Relaxed structures: Pcca BiGaO3(001) on P-4m2 InGaP2(112) [zincblende (110)]

3 cells of BiGaO3(001) on 2 of InGaP2(112), with [100] along [1-10]; the film is strained by +4.1% and +4.0% in the plane and −4.7% along its normal. The learned potential PET-MAD placed the film on the substrate, for up to three pairs of terminations. DFT then relaxed up to 6 Å on each side of the interface, with the rest of the substrate held and the rest of the film rigid, and the same atoms of each slab alone.

The interface (24 Bi, 46 Ga, 22 In, 72 O and 44 P atoms), relaxed in r2SCAN+rVV10:
208
Lattice="5.6352 0 0 0 16.0437 0 0 0 53.76" pbc="T T F"
P 4.179 1.657 6.644
P 4.179 9.679 6.644
P 3.953 5.893 6.8
P 3.953 13.915 6.8
In 5.257 3.819 7.308
In 5.257 11.841 7.308
Ga 5.234 7.747 7.373
Ga 5.234 15.769 7.373
In 2.818 1.778 8.821
In 2.818 9.8 8.821
Ga 2.808 5.791 8.897
P 1.402 7.706 8.864
Ga 2.808 13.812 8.897
P 1.402 15.728 8.864
P 1.413 3.874 9.041
P 1.413 11.896 9.041
P 4.22 5.732 10.844
P 4.22 13.754 10.844
P 4.183 1.892 10.994
Ga 5.616 3.798 10.965
In 5.619 7.838 10.969
P 4.183 9.914 10.994
Ga 5.616 11.82 10.965
In 5.619 15.859 10.969
Ga 2.818 1.822 12.944
P 1.409 3.742 12.859
In 2.818 5.833 12.944
Ga 2.818 9.844 12.944
P 1.409 11.764 12.859
In 2.818 13.855 12.944
P 1.409 7.925 13.029
P 1.409 15.946 13.029
P 4.226 1.762 14.865
In 0 3.854 14.95
Ga 0 7.865 14.95
P 4.226 9.784 14.865
In 0 11.876 14.95
Ga 0 15.887 14.95
P 4.226 5.945 15.034
P 4.226 13.967 15.034
P 1.409 7.805 16.87
P 1.409 15.827 16.87
In 2.818 1.875 16.955
P 1.409 3.966 17.04
Ga 2.818 5.886 16.955
In 2.818 9.896 16.955
P 1.409 11.988 17.04
Ga 2.818 13.907 16.955
P 4.226 5.826 18.875
P 4.226 13.848 18.875
P 4.226 1.987 19.045
Ga 0 3.906 18.96
In 0 7.917 18.96
P 4.226 10.009 19.045
Ga 0 11.928 18.96
In 0 15.939 18.96
P 1.409 3.846 20.881
P 1.409 11.868 20.881
Ga 2.818 1.927 20.965
In 2.818 5.938 20.965
Ga 2.818 9.949 20.965
In 2.818 13.96 20.965
P 1.409 0.007 21.05
P 1.409 8.029 21.05
P 4.221 1.833 22.892
In 5.598 3.928 22.934
P 4.194 9.886 22.903
P 4.226 6.061 23.043
Ga 5.612 7.986 22.975
In 5.615 11.99 22.954
Ga 0.033 15.978 22.974
P 4.223 14.082 23.08
P 1.481 4.046 24.935
Ga 2.751 6.019 24.897
P 1.486 15.922 24.867
P 1.303 7.902 24.987
In 2.735 9.988 24.976
P 1.4 12.11 25.022
In 2.934 1.967 25.078
Ga 2.874 13.989 25.077
Ga 0.058 4.071 26.762
P 4.099 5.834 26.824
Ga 5.472 11.937 26.791
In 5.536 15.966 26.792
In 5.265 8.074 26.954
P 4.111 13.876 27.111
P 4.361 2.146 27.172
P 3.946 10.165 27.167
O 0.907 11.264 28.232
O 1.113 4.639 28.269
O 1.2 15.838 28.481
Bi 2.586 6.222 29.014
O 0.06 8.303 29.448
Bi 2.515 12.267 29.416
Bi 2.477 1.354 29.506
Ga 0.113 10.158 29.488
Ga 0.204 4.332 29.864
Ga 0.208 15.2 29.891
O 4.41 5.508 30.082
O 0.348 2.553 30.16
O 0.46 13.428 30.207
O 4.33 0.148 30.319
O 4.331 11.02 30.305
O 1.596 5.189 30.819
O 1.509 10.702 30.757
O 1.477 0.034 31.097
Bi 5.136 7.303 31.32
O 3.171 8.013 31.298
O 3.223 2.584 31.463
O 3.234 13.313 31.522
Bi 5.14 12.313 31.814
Bi 5.107 1.58 31.853
Ga 2.406 9.566 31.953
Ga 2.429 4.142 32.111
Ga 2.412 14.854 32.143
O 0.811 8.961 32.847
O 0.886 3.535 33.016
O 3.705 5.045 33.08
O 3.666 10.372 33.07
O 0.914 14.221 33.086
O 3.706 15.749 33.115
Ga 5.134 4.274 34.033
Ga 5.134 9.622 34.033
Ga 5.134 14.97 34.033
Bi 2.309 1.601 34.342
Bi 2.309 6.949 34.342
Bi 2.309 12.297 34.342
O 0.347 0.382 34.847
O 4.279 2.822 34.848
O 0.347 5.73 34.847
O 4.279 8.17 34.848
O 0.347 11.078 34.847
O 4.279 13.518 34.848
O 3.167 0.381 35.942
O 1.462 2.823 35.941
O 3.167 5.729 35.942
O 1.462 8.171 35.941
O 3.167 11.077 35.942
O 1.462 13.519 35.941
Bi 5.126 1.602 36.448
Bi 5.126 6.95 36.448
Bi 5.126 12.298 36.448
Ga 2.315 4.275 36.756
Ga 2.315 9.623 36.756
Ga 2.315 14.971 36.756
O 3.727 3.527 37.745
O 3.727 8.875 37.745
O 3.727 14.223 37.745
O 0.906 5.026 37.752
O 0.906 10.373 37.752
O 0.906 15.721 37.752
Ga 5.133 4.273 38.741
Ga 5.133 9.621 38.741
Ga 5.133 14.969 38.741
Bi 2.308 1.601 39.044
Bi 2.308 6.949 39.044
Bi 2.308 12.296 39.044
O 4.282 0.389 39.545
O 0.344 2.807 39.545
O 4.282 5.737 39.545
O 0.344 8.155 39.545
O 4.282 11.085 39.545
O 0.344 13.503 39.545
O 1.466 0.39 40.653
O 3.162 2.808 40.652
O 1.466 5.738 40.653
O 3.162 8.156 40.652
O 1.466 11.086 40.653
O 3.162 13.504 40.652
Bi 5.127 1.596 41.153
Bi 5.127 6.944 41.153
Bi 5.127 12.291 41.153
Ga 2.317 4.274 41.458
Ga 2.317 9.622 41.458
Ga 2.317 14.97 41.458
O 0.898 3.508 42.428
O 0.898 8.856 42.428
O 0.898 14.204 42.428
O 3.716 5.01 42.462
O 3.716 10.358 42.462
O 3.716 15.706 42.462
Ga 5.223 4.388 43.407
Ga 5.223 9.736 43.407
Ga 5.223 15.083 43.407
Bi 2.233 1.587 43.807
Bi 2.233 6.935 43.807
Bi 2.233 12.283 43.807
O 0.329 0.604 44.071
O 0.329 5.952 44.071
O 0.329 11.3 44.071
O 4.316 3.144 44.498
O 4.316 8.492 44.498
O 4.316 13.839 44.498
O 1.534 3.049 45.3
O 1.534 8.397 45.3
O 1.534 13.745 45.3
O 3.183 0.52 45.478
O 3.183 5.868 45.478
O 3.183 11.216 45.478
Ga 3.036 4.058 45.769
Ga 3.036 9.405 45.769
Ga 3.036 14.753 45.769
Bi 5.15 1.894 46.106
Bi 5.15 7.242 46.106
Bi 5.15 12.589 46.106
O 4.011 3.335 47.114
O 4.011 8.682 47.114
O 4.011 14.03 47.114

The strained slab of Pcca BiGaO3(001) alone (24 Bi, 24 Ga and 72 O atoms), relaxed in r2SCAN+rVV10:
120
Lattice="5.6352 0 0 0 16.0437 0 0 0 32" pbc="T T F"
O 1.198 10.529 6.65
O 1.199 5.181 6.651
O 1.198 15.877 6.651
Bi 2.309 1.298 7.644
Bi 2.31 6.646 7.644
Bi 2.31 11.993 7.644
Ga 0.211 4.474 7.993
Ga 0.211 9.823 7.993
Ga 0.211 15.17 7.993
O 0.362 2.659 8.275
O 0.362 8.007 8.275
O 0.362 13.355 8.275
O 4.34 0.137 8.448
O 4.341 5.485 8.448
O 4.341 10.833 8.447
O 1.48 0.045 9.261
O 1.481 5.393 9.261
O 1.48 10.741 9.262
O 3.137 2.584 9.671
O 3.137 7.932 9.671
O 3.137 13.28 9.671
Bi 5.032 1.595 9.943
Bi 5.033 6.943 9.943
Bi 5.033 12.291 9.943
Ga 2.393 4.145 10.342
Ga 2.394 9.493 10.342
Ga 2.393 14.841 10.342
O 0.883 3.524 11.277
O 3.708 5.022 11.314
O 0.883 8.872 11.277
O 3.708 10.37 11.314
O 0.883 14.22 11.277
O 3.708 15.718 11.314
Ga 5.123 4.258 12.288
Ga 5.123 9.606 12.288
Ga 5.123 14.954 12.288
Bi 2.299 1.586 12.597
Bi 2.299 6.934 12.597
Bi 2.299 12.282 12.597
O 0.337 0.366 13.102
O 4.269 2.807 13.103
O 0.337 5.714 13.102
O 4.269 8.155 13.103
O 0.337 11.062 13.102
O 4.269 13.502 13.103
O 3.156 0.365 14.197
O 1.451 2.807 14.196
O 3.156 5.713 14.197
O 1.451 8.155 14.196
O 3.156 11.061 14.197
O 1.451 13.503 14.196
Bi 5.116 1.586 14.703
Bi 5.116 6.934 14.703
Bi 5.116 12.282 14.703
Ga 2.304 4.259 15.011
Ga 2.304 9.607 15.011
Ga 2.304 14.955 15.011
O 3.717 3.511 16
O 0.896 5.01 16.007
O 3.717 8.859 16
O 0.896 10.358 16.007
O 3.717 14.207 16
O 0.896 15.706 16.007
Ga 5.123 4.258 16.996
Ga 5.123 9.605 16.996
Ga 5.123 14.953 16.996
Bi 2.297 1.585 17.299
Bi 2.297 6.933 17.299
Bi 2.297 12.281 17.299
O 4.271 0.373 17.8
O 0.334 2.791 17.8
O 4.271 5.721 17.8
O 0.334 8.139 17.8
O 4.271 11.069 17.8
O 0.334 13.487 17.8
O 1.456 0.374 18.908
O 3.151 2.793 18.907
O 1.456 5.722 18.908
O 3.151 8.14 18.907
O 1.456 11.07 18.908
O 3.151 13.488 18.907
Bi 5.117 1.58 19.408
Bi 5.117 6.928 19.408
Bi 5.117 12.276 19.408
Ga 2.306 4.258 19.713
Ga 2.306 9.606 19.713
Ga 2.306 14.954 19.713
O 0.888 3.492 20.683
O 3.705 4.994 20.717
O 0.888 8.84 20.683
O 3.705 10.342 20.717
O 0.888 14.188 20.683
O 3.705 15.69 20.717
Ga 5.212 4.372 21.662
Ga 5.212 9.72 21.662
Ga 5.212 15.068 21.662
Bi 2.222 1.571 22.062
Bi 2.222 6.919 22.062
Bi 2.222 12.267 22.062
O 0.319 0.589 22.326
O 0.319 5.936 22.326
O 0.319 11.284 22.326
O 4.305 3.128 22.753
O 4.305 8.476 22.753
O 4.305 13.824 22.753
O 1.524 3.033 23.555
O 1.524 8.381 23.555
O 1.524 13.729 23.555
O 3.173 0.504 23.733
O 3.173 5.852 23.733
O 3.173 11.2 23.733
Ga 3.025 4.042 24.024
Ga 3.025 9.39 24.024
Ga 3.025 14.738 24.024
Bi 5.139 1.878 24.361
Bi 5.139 7.226 24.361
Bi 5.139 12.574 24.361
O 4 3.319 25.369
O 4 8.667 25.369
O 4 14.015 25.369
